Relaxed structures from a DFT study of the aqueous equilibrium [Co(NO3)(H2O)5]⁺ + NO3⁻ ⇌ [Co(NO3)2(H2O)3] + 2 H2O; ligand, in any protonation state: nitrate

They can include metastable forms and fragments. Learned potentials proposed many of the starting structures.

A dissolved species (1 Co, 6 H, 2 N and 9 O atoms, quartet), relaxed in B3LYP-D4 in a continuum of water:
18
pbc="F F F"
Co 0.037 0.01 0.033
O -0.205 -0.134 2.226
N 1 -0.458 2.449
O 1.738 -0.548 1.429
O 1.416 -0.67 3.581
O 0.045 0.306 -2.176
N 0.901 -0.602 -2.389
O 1.322 -1.207 -1.362
O 1.293 -0.875 -3.516
O -1.79 1.089 0.041
O -1.065 -1.818 0.066
O 1.089 1.858 0.014
H -2.591 0.547 0.128
H -1.944 1.662 -0.728
H -1.897 -1.779 0.565
H -1.304 -2.171 -0.807
H 0.628 2.581 -0.441
H 1.327 2.211 0.887

A dissolved species (1 Co, 4 H, 2 N and 8 O atoms, quartet), relaxed in B3LYP-D4 in a continuum of water:
15
pbc="F F F"
Co -0.028 0.03 0.055
O -1.395 -1.574 0.379
N -1.799 -1.611 -0.829
O -1.246 -0.778 -1.604
O -2.653 -2.395 -1.202
O 1.567 -1.383 0.717
N 1.756 -0.692 1.757
O 1.011 0.34 1.866
O 2.586 -0.978 2.602
O 1.361 0.818 -1.234
O -1.408 1.549 0.229
H 1.108 1.584 -1.775
H 2.263 0.988 -0.914
H -2.044 1.667 -0.496
H -1.078 2.435 0.45

A dissolved species (1 Co, 8 H, 2 N and 10 O atoms, quartet), relaxed in B3LYP-D4 in a continuum of water:
21
pbc="F F F"
Co -0.202 0.14 -0.033
O -0.496 -1.972 0.082
N -0.522 -2.709 1.119
O -0.444 -3.933 0.981
O -0.627 -2.191 2.25
O 0.803 -0.289 -1.869
N 1.734 0.348 -2.455
O 1.997 1.522 -2.118
O 2.361 -0.211 -3.359
O -1.199 0.427 1.825
O -1.985 0.208 -1.156
O 0.109 2.204 -0.311
O 1.614 -0.072 1.024
H 0.432 2.669 0.477
H 1.541 -0.235 1.978
H -2.808 0.07 -0.659
H -2.145 0.623 1.731
H 2.261 0.644 0.924
H -1.149 -0.478 2.212
H 0.849 2.221 -0.964
H -2.124 1.013 -1.68

A dissolved species (1 Co, 6 H, 2 N and 9 O atoms, quartet), relaxed in B3LYP-D4 in a continuum of water:
18
pbc="F F F"
Co 0.16 -0.17 0.247
O -1.149 1.471 0.011
N -1.366 2.165 -1.036
O -0.554 2.133 -1.982
O -2.381 2.863 -1.084
O -0.9 -0.74 2.067
N -0.246 0.079 2.783
O -0.442 0.197 3.981
O 0.625 0.765 2.167
O -0.925 -1.213 -1.203
O 1.543 0.657 -1.083
O 1.462 -1.766 0.624
H -0.87 -0.881 -2.114
H -0.779 -2.172 -1.257
H 1.928 0.034 -1.72
H 0.989 1.28 -1.608
H 1.694 -2.329 -0.133
H 1.211 -2.373 1.341

A dissolved species (1 Co, 8 H, 2 N and 10 O atoms, quartet), relaxed in B3LYP-D4 in a continuum of water:
21
pbc="F F F"
Co -0.158 0.082 -0.274
O -1.14 1.965 2.308
N 0.086 2.103 2.101
O 0.76 2.888 2.775
O 0.655 1.433 1.185
O 0.582 -1.607 0.805
N 1.426 -2.481 0.424
O 1.512 -3.539 1.054
O 2.153 -2.256 -0.565
O -0.877 -1.2 -1.8
O -0.923 1.806 -1.249
O 1.628 0.286 -1.361
O -1.923 -0.153 0.829
H -1.857 0.56 1.508
H 2.089 -0.567 -1.193
H -1.005 -2.123 -1.526
H -0.315 -1.243 -2.591
H -1.419 2.415 -0.678
H -1.503 1.633 -2.009
H 2.225 0.99 -1.059
H -1.997 -0.99 1.315

A dissolved species (1 Co, 6 H, 2 N and 9 O atoms, quartet), relaxed in B3LYP-D4 in a continuum of water:
18
pbc="F F F"
Co -0.174 0.152 0.252
O 0.185 0.326 -1.826
N 0.578 -0.571 -2.641
O 0.504 -1.775 -2.323
O 1.02 -0.223 -3.738
O -1.947 1.354 -0.181
N -1.35 2.443 0.076
O -0.137 2.328 0.43
O -1.903 3.527 -0.012
O 1.849 -0.288 0.53
O -0.612 0.1 2.3
O -0.821 -1.82 0.046
H -0.424 -2.089 -0.815
H 2.179 -1.114 0.14
H 2.188 -0.265 1.439
H -0.499 0.934 2.785
H -0.159 -0.578 2.828
H -0.476 -2.439 0.71

A dissolved species (1 Co, 8 H, 2 N and 10 O atoms, quartet), relaxed in B3LYP-D4 in a continuum of water:
21
pbc="F F F"
Co 0.344 -0.028 0.099
O -1.661 0.699 -0.065
N -2.146 1.858 0.131
O -3.371 2.004 0.102
O -1.386 2.826 0.345
O -0.429 -2.018 0.13
N -1.018 -2.696 -0.769
O -1.603 -3.734 -0.445
O -0.994 -2.314 -1.958
O 2.257 -0.936 0.287
O 0.437 -0.026 -2.001
O 1.151 1.914 0.185
O 0.135 -0.08 2.201
H 0.342 2.472 0.275
H 3.012 -0.342 0.144
H 2.405 -1.69 -0.308
H -0.074 -0.836 -2.239
H -0.035 0.718 -2.408
H 1.688 2.091 0.974
H 0.193 0.781 2.647
H 0.752 -0.663 2.673

A dissolved species (1 Co, 8 H, 2 N and 10 O atoms, quartet), relaxed in B3LYP-D4 in a continuum of water:
21
pbc="F F F"
Co -0.118 0.196 -0.231
O 2.523 0.49 1.813
N 1.459 0.75 2.416
O 1.461 1.02 3.621
O 0.354 0.738 1.791
O 0.17 -1.8 0.445
N -0.368 -2.864 -0.001
O -0.224 -3.913 0.634
O -1.023 -2.836 -1.063
O -2.134 0.052 0.396
O -0.315 2.232 -0.794
O -0.806 -0.341 -2.153
O 1.898 0.253 -0.798
H 2.369 0.367 0.062
H -0.941 -1.311 -2.057
H -2.278 0.127 1.353
H -2.76 0.671 -0.014
H -1.2 2.506 -1.085
H -0.053 2.876 -0.116
H -0.162 -0.225 -2.869
H 2.146 1.012 -1.351

A dissolved species with 12 outer waters (1 Co, 32 H, 2 N and 22 O atoms, quartet), relaxed in B3LYP-D4 in a continuum of water:
57
pbc="F F F"
Co 0.247 -0.637 0.264
O -0.173 -2.703 0.809
N -0.576 -3.233 1.886
O -0.871 -4.43 1.894
O -0.668 -2.542 2.93
O 1.004 -1.497 -1.586
N 1.616 -0.996 -2.578
O 1.723 0.244 -2.684
O 2.089 -1.753 -3.432
O -0.55 0.053 2.124
O -1.652 -0.594 -0.591
O 0.7 1.333 -0.417
O 2.15 -0.821 1.109
H 1.481 1.674 0.092
H 2.144 -1.132 2.058
H -2.28 -0.079 -0.039
H -1.453 0.434 1.979
H 2.615 0.043 1.119
H -0.672 -0.783 2.627
H 1.034 1.169 -1.328
H -1.758 -0.254 -1.517
O -0.15 0.795 -4.884
H -0.093 -0.129 -5.234
H 0.618 0.864 -4.29
O -2.844 1.128 1.207
H -2.464 1.966 0.844
H -3.683 1.354 1.636
O -0.042 -1.882 -5.583
H 0.759 -2.09 -5.073
H -0.785 -2.179 -5
O -1.312 3.116 0.177
H -0.591 2.524 -0.149
H -1.573 3.665 -0.577
O -0.558 -3.816 -1.943
H -0.855 -3.83 -1.018
H 0.128 -3.118 -1.928
O -0.558 4.221 2.595
H -0.822 3.919 1.693
H -0.055 5.037 2.451
O 2.18 0.589 5.21
H 1.722 1.229 4.613
H 1.634 0.553 6.01
O 0.999 2.048 3.234
H 0.432 1.328 2.869
H 0.471 2.874 3.106
O -2.104 -2.515 -3.865
H -1.648 -2.987 -3.13
H -2.219 -1.594 -3.546
O 2.053 -1.679 3.648
H 1.131 -1.993 3.658
H 2.069 -0.895 4.25
O 2.759 1.879 1.214
H 2.221 2.061 2.031
H 3.437 2.568 1.155
O -2.112 0.199 -3.114
H -1.419 0.512 -3.754
H -2.877 0.781 -3.233

A dissolved species with 12 outer waters (1 Co, 30 H, 2 N and 21 O atoms, quartet), relaxed in B3LYP-D4 in a continuum of water:
54
pbc="F F F"
Co -0.006 -0.871 -0.276
O 0.25 -1.244 1.82
N 1.207 -1.978 2.242
O 1.881 -2.628 1.437
O 1.429 -2.01 3.463
O 0.119 -0.728 -2.463
N 0.8 -1.793 -2.576
O 1.062 -2.388 -1.492
O 1.173 -2.211 -3.662
O -1.345 0.718 0.07
O -1.611 -2.179 -0.27
O 1.628 0.4 -0.174
H -2.109 0.452 0.636
H -0.949 1.573 0.403
H -2.38 -1.793 0.205
H -1.923 -2.47 -1.173
H 1.595 1.151 -0.825
H 1.67 0.842 0.719
O 4.594 1.195 2.035
H 4.973 0.853 2.859
H 4.495 0.404 1.45
O 1.318 2.586 -1.721
H 0.791 2.366 -2.535
H 2.08 3.104 -2.021
O -2.28 -2.918 -2.737
H -3.009 -3.552 -2.802
H -2.591 -2.108 -3.218
O 1.034 0.583 4.526
H 0.107 0.776 4.734
H 1.044 -0.362 4.27
O 4.064 -0.867 0.258
H 3.223 -0.448 -0.035
H 3.76 -1.658 0.734
O 1.893 1.721 2.161
H 1.551 1.324 2.998
H 2.876 1.63 2.207
O -3.317 -0.645 1.306
H -2.984 -0.802 2.226
H -4.267 -0.469 1.375
O -0.098 3.014 0.672
H 0.358 3.037 -0.198
H 0.607 2.713 1.285
O -1.953 -1.097 3.594
H -1.109 -1.082 3.095
H -1.904 -0.339 4.196
O -3.099 -0.642 -3.981
H -2.923 0.118 -3.375
H -2.562 -0.462 -4.767
O -2.531 1.463 -2.306
H -3.208 2.127 -2.111
H -2.14 1.205 -1.435
O -0.219 1.762 -3.795
H -1.095 1.804 -3.346
H 0.028 0.825 -3.683
